Relaxed point defects in NaSbIn2Fe4O12 (Pmma)

Each is one defect in a periodic cell, named by the atoms that it adds and removes. Nearby atoms may have rearranged, and its site needn't be the most stable one. Unless it was free, the lattice is the bulk crystal's, which may come from another functional.

One O vacancy (Fe32In16Na8O95Sb8), relaxed in r2SCAN+U:
159
Lattice="0 -0.0072 -11.3347 -12.2823 -0.0145 -22.6694 0 13.4629 -22.6608" pbc="T T T"
Fe -9.212 13.407 -49.136
O -11.154 13.44 -48.948
O -11.252 8.647 -46.27
O -11.241 11.521 -46.269
Fe -9.212 11.695 -46.286
O -9.212 13.413 -45.446
O -9.212 10.087 -45.281
O -11.275 10.079 -43.573
Fe -9.212 13.416 -43.456
Fe -9.212 10.079 -43.432
O -11.172 6.739 -43.281
O -11.159 13.424 -43.321
O -7.264 13.424 -43.321
In -12.257 5.093 -42.511
O -9.212 8.465 -42.462
O -9.212 11.698 -42.501
In -6.135 11.808 -42.519
Fe -9.212 8.425 -40.587
O -11.248 8.637 -40.581
O -11.24 11.524 -40.592
O -7.184 11.524 -40.592
Fe -9.212 11.718 -40.598
O -9.212 13.441 -39.752
Na -6.135 13.444 -39.688
O -9.212 10.082 -39.616
O -3.071 13.438 -39.619
O -5.095 11.526 -38.768
O -11.273 10.077 -37.9
O -7.15 10.077 -37.9
Fe -9.212 6.695 -37.785
Fe -9.212 10.058 -37.768
O -11.159 6.714 -37.618
O -7.269 13.447 -37.613
In -12.251 5.066 -36.854
O -9.212 11.693 -36.857
O -9.212 8.43 -36.819
In -6.131 11.816 -36.846
O -5.117 10.094 -35.8
Fe -9.212 5.148 -35.019
O -11.101 1.981 -34.874
O -11.173 4.769 -34.909
Fe -9.212 8.446 -34.932
O -7.171 8.655 -34.935
O -7.183 11.528 -34.934
Sb -12.261 3.371 -34.003
Na -12.25 6.724 -34.012
Na -6.173 6.724 -34.012
O -9.212 6.825 -34.011
Sb -6.134 10.087 -34.017
O -5.086 8.646 -33.105
O -5.092 11.534 -33.114
Fe -3.071 11.741 -33.101
O -11.192 3.351 -32.286
O -7.149 10.086 -32.239
Fe -9.212 6.758 -32.095
Fe -9.212 3.353 -31.945
O -7.251 6.746 -31.947
In -12.253 1.604 -31.202
In -6.166 5.1 -31.176
In -6.127 8.36 -31.172
O -3.071 8.463 -31.183
O -3.071 11.727 -31.216
In -0.006 11.815 -31.185
O -9.212 5.075 -31.146
O -5.001 6.716 -30.394
Fe -3.071 10.09 -30.256
O -5.123 10.095 -30.122
O -1.018 10.095 -30.122
Fe -9.212 1.676 -29.286
O -11.247 1.895 -29.274
O -11.244 4.788 -29.251
O -7.179 4.788 -29.251
Fe -9.212 5.003 -29.263
O -7.175 8.644 -29.246
O -9.212 6.73 -28.416
O -3.071 10.084 -28.404
Na -0.006 13.452 -28.353
O -9.212 3.332 -28.315
Na -6.133 6.716 -28.34
O -3.071 6.703 -28.258
Sb -6.141 10.087 -28.341
O -5.096 4.772 -27.433
Fe -3.071 8.436 -27.421
O -5.087 8.646 -27.428
O -1.054 8.646 -27.428
O -1.046 11.534 -27.433
Fe -3.071 11.743 -27.43
O -11.276 3.314 -26.579
O -7.148 3.314 -26.579
Fe -9.212 3.316 -26.472
O -7.264 6.722 -26.284
O -9.212 4.951 -25.627
In -12.27 1.62 -25.527
O -9.212 1.661 -25.52
In -6.172 5.073 -25.519
In -6.133 8.349 -25.508
O -3.071 8.454 -25.505
O -3.071 11.755 -25.539
In -0.01 11.823 -25.512
O -5.012 6.691 -24.735
Fe -3.071 6.709 -24.579
Fe -3.071 10.097 -24.596
O -1.024 10.102 -24.465
O -5.165 3.33 -24.449
Fe -9.212 1.601 -23.666
O -7.25 4.776 -23.575
O -7.322 1.988 -23.539
Na -12.266 -0.014 -22.691
Na -6.158 -0.014 -22.691
Sb -6.162 3.378 -22.668
O -3.071 10.093 -22.746
Sb -0.007 10.095 -22.682
O -3.071 6.715 -22.605
O -5.124 1.919 -21.79
O -5.115 4.804 -21.763
Fe -3.071 5.017 -21.762
Fe -3.071 8.447 -21.761
O -1.055 8.653 -21.77
O -1.049 11.541 -21.779
O -7.231 3.358 -20.951
In -6.17 1.612 -19.867
O -3.071 1.732 -19.88
O -3.071 5.002 -19.886
O -9.212 1.602 -19.815
In -0.015 8.368 -19.837
O -5.008 -0.008 -19.096
O -1.14 6.723 -19.059
Fe -3.071 3.359 -18.952
Fe -3.071 6.726 -18.906
O -5.138 3.357 -18.827
O -1.003 3.357 -18.827
O -7.176 1.903 -17.939
O -3.071 3.351 -17.102
Sb -6.132 3.345 -17.03
Na -0.008 6.723 -17.005
Sb 0 10.094 -17.006
Fe -3.071 1.705 -16.115
O -5.086 1.901 -16.118
O -1.055 1.901 -16.118
O -1.045 4.78 -16.098
Fe -3.071 4.998 -16.095
In -6.154 1.627 -14.193
O -3.071 1.738 -14.197
O -3.071 4.978 -14.206
In -0.009 8.356 -14.174
O -5.022 0.017 -13.395
O -1.119 0.017 -13.395
O -1.129 6.698 -13.4
Fe -3.071 0.004 -13.253
Fe -3.071 3.352 -13.26
O -0.976 3.337 -13.114
O -3.071 3.369 -11.412
O -3.071 -0.004 -11.279
O -1.017 1.926 -10.455
Fe -3.071 1.72 -10.442
O -1.026 4.812 -10.428
O -1.133 -0.001 -7.761
Fe -3.071 -0.005 -7.601
Sb -0.009 3.352 -5.696
